Relaxed structures from a DFT study of a single Rh adatom on Rh(111) with Mg in a quarter of its top layer

They can include metastable forms and reference structures, such as a clean host or a free molecule. Learned potentials proposed many of the starting structures, and made any amorphous part.

A clean slab (Mg4Rh60, net moment 3.7 μB), relaxed in r2SCAN+rVV10 with the first 32 atoms held:
64
Lattice="10.7147 0 0 5.3573 9.2792 0 0 0 22.1" pbc="T T F"
Rh 1.34 0.773 2
Rh 4.018 0.773 2
Rh 6.697 0.773 2
Rh 9.376 0.773 2
Rh 2.679 3.092 2
Rh 5.358 3.092 2
Rh 8.036 3.092 2
Rh 10.715 3.092 2
Rh 4.018 5.412 2
Rh 6.697 5.412 2
Rh 9.376 5.412 2
Rh 12.054 5.412 2
Rh 5.358 7.732 2
Rh 8.036 7.732 2
Rh 10.715 7.732 2
Rh 13.394 7.732 2
Rh 2.679 1.546 4.187
Rh 5.358 1.546 4.187
Rh 8.036 1.546 4.187
Rh 10.715 1.546 4.187
Rh 4.018 3.866 4.187
Rh 6.697 3.866 4.187
Rh 9.376 3.866 4.187
Rh 12.054 3.866 4.187
Rh 5.358 6.185 4.187
Rh 8.036 6.185 4.187
Rh 10.715 6.185 4.187
Rh 13.394 6.185 4.187
Rh 6.697 8.505 4.187
Rh 9.376 8.505 4.187
Rh 12.054 8.505 4.187
Rh 14.733 8.505 4.187
Rh 0.005 0.002 6.345
Rh 2.674 0.002 6.345
Rh 5.363 0.002 6.345
Rh 8.031 0.002 6.345
Rh 1.34 2.313 6.345
Rh 6.697 2.313 6.345
Rh 2.684 4.642 6.345
Rh 5.353 4.642 6.345
Rh 8.041 4.642 6.345
Rh 10.71 4.642 6.345
Rh 4.018 6.953 6.345
Rh 9.376 6.953 6.345
Rh 4.018 2.319 6.357
Rh 9.376 2.319 6.357
Rh 6.697 6.959 6.357
Rh 12.054 6.959 6.357
Rh 4.018 0.78 8.486
Rh 9.376 0.78 8.486
Rh 2.686 3.088 8.486
Rh 5.351 3.088 8.486
Rh 8.043 3.088 8.486
Rh 10.708 3.088 8.486
Rh 6.697 5.42 8.486
Rh 12.054 5.42 8.486
Rh 5.365 7.728 8.486
Rh 8.029 7.728 8.486
Rh 10.722 7.728 8.486
Rh 13.387 7.728 8.486
Mg 1.34 0.773 8.865
Mg 6.697 0.773 8.865
Mg 4.018 5.412 8.865
Mg 9.376 5.412 8.865

A clean slab (Mg4Rh60), relaxed in PBEsol with the first 32 atoms held:
64
Lattice="10.692 0 0 5.346 9.2596 0 0 0 22.0534" pbc="T T F"
Rh 1.337 0.771 1.996
Rh 4.01 0.771 1.996
Rh 6.683 0.771 1.996
Rh 9.356 0.771 1.996
Rh 2.673 3.086 1.996
Rh 5.346 3.086 1.996
Rh 8.02 3.086 1.996
Rh 10.692 3.086 1.996
Rh 4.01 5.401 1.996
Rh 6.683 5.401 1.996
Rh 9.356 5.401 1.996
Rh 12.029 5.401 1.996
Rh 5.346 7.716 1.996
Rh 8.019 7.716 1.996
Rh 10.693 7.716 1.996
Rh 13.365 7.716 1.996
Rh 2.673 1.543 4.178
Rh 5.346 1.543 4.178
Rh 8.019 1.543 4.178
Rh 10.692 1.543 4.178
Rh 4.01 3.857 4.178
Rh 6.683 3.857 4.178
Rh 9.356 3.857 4.178
Rh 12.029 3.857 4.178
Rh 5.346 6.172 4.178
Rh 8.019 6.172 4.178
Rh 10.692 6.172 4.178
Rh 13.365 6.172 4.178
Rh 6.683 8.487 4.178
Rh 9.356 8.487 4.178
Rh 12.029 8.487 4.178
Rh 14.702 8.487 4.178
Rh 0.005 0.002 6.329
Rh 2.669 0.002 6.329
Rh 5.351 0.002 6.329
Rh 8.015 0.002 6.329
Rh 1.337 2.309 6.329
Rh 4.01 2.314 6.341
Rh 6.683 2.309 6.329
Rh 9.356 2.314 6.341
Rh 2.678 4.632 6.329
Rh 5.342 4.632 6.329
Rh 8.024 4.632 6.329
Rh 10.688 4.632 6.329
Rh 4.01 6.939 6.329
Rh 6.683 6.944 6.341
Rh 9.356 6.939 6.329
Rh 12.029 6.944 6.341
Rh 4.01 0.777 8.464
Rh 9.356 0.777 8.464
Rh 2.678 3.083 8.464
Rh 5.341 3.083 8.464
Rh 8.024 3.083 8.464
Rh 10.688 3.083 8.464
Rh 6.683 5.407 8.464
Rh 12.029 5.407 8.464
Rh 5.351 7.713 8.464
Rh 8.014 7.713 8.464
Rh 10.697 7.713 8.464
Rh 13.361 7.713 8.464
Mg 1.337 0.771 8.861
Mg 6.683 0.771 8.861
Mg 4.01 5.401 8.861
Mg 9.356 5.401 8.861

A clean slab (Mg4Rh60), relaxed in RPBE with the first 32 atoms held:
64
Lattice="10.9002 0 0 5.4501 9.4399 0 0 0 22.4828" pbc="T T F"
Rh 1.363 0.786 2.035
Rh 4.088 0.786 2.035
Rh 6.813 0.786 2.035
Rh 9.538 0.786 2.035
Rh 2.725 3.146 2.035
Rh 5.45 3.146 2.035
Rh 8.176 3.146 2.035
Rh 10.901 3.146 2.035
Rh 4.088 5.506 2.035
Rh 6.813 5.506 2.035
Rh 9.538 5.506 2.035
Rh 12.263 5.506 2.035
Rh 5.451 7.866 2.035
Rh 8.175 7.866 2.035
Rh 10.901 7.866 2.035
Rh 13.626 7.866 2.035
Rh 2.725 1.573 4.26
Rh 5.45 1.573 4.26
Rh 8.176 1.573 4.26
Rh 10.901 1.573 4.26
Rh 4.088 3.933 4.26
Rh 6.813 3.933 4.26
Rh 9.538 3.933 4.26
Rh 12.263 3.933 4.26
Rh 5.45 6.293 4.26
Rh 8.176 6.293 4.26
Rh 10.901 6.293 4.26
Rh 13.626 6.293 4.26
Rh 6.813 8.652 4.26
Rh 9.538 8.652 4.26
Rh 12.263 8.652 4.26
Rh 14.988 8.652 4.26
Rh 0.004 0.001 6.448
Rh 2.722 0.001 6.448
Rh 5.454 0.001 6.448
Rh 8.172 0.001 6.448
Rh 1.363 2.355 6.448
Rh 6.813 2.355 6.448
Rh 2.729 4.721 6.448
Rh 5.447 4.721 6.448
Rh 8.179 4.721 6.448
Rh 10.897 4.721 6.448
Rh 4.088 7.075 6.448
Rh 9.538 7.075 6.448
Rh 4.088 2.359 6.464
Rh 9.538 2.359 6.464
Rh 6.813 7.079 6.464
Rh 12.263 7.079 6.464
Rh 4.088 0.792 8.632
Rh 9.538 0.792 8.632
Rh 2.731 3.143 8.632
Rh 5.445 3.143 8.632
Rh 8.181 3.143 8.632
Rh 10.895 3.143 8.632
Rh 6.813 5.512 8.632
Rh 12.263 5.512 8.632
Rh 5.456 7.863 8.632
Rh 8.17 7.863 8.632
Rh 10.906 7.863 8.632
Rh 13.62 7.863 8.632
Mg 1.363 0.786 8.973
Mg 6.813 0.786 8.973
Mg 4.088 5.506 8.973
Mg 9.538 5.506 8.973
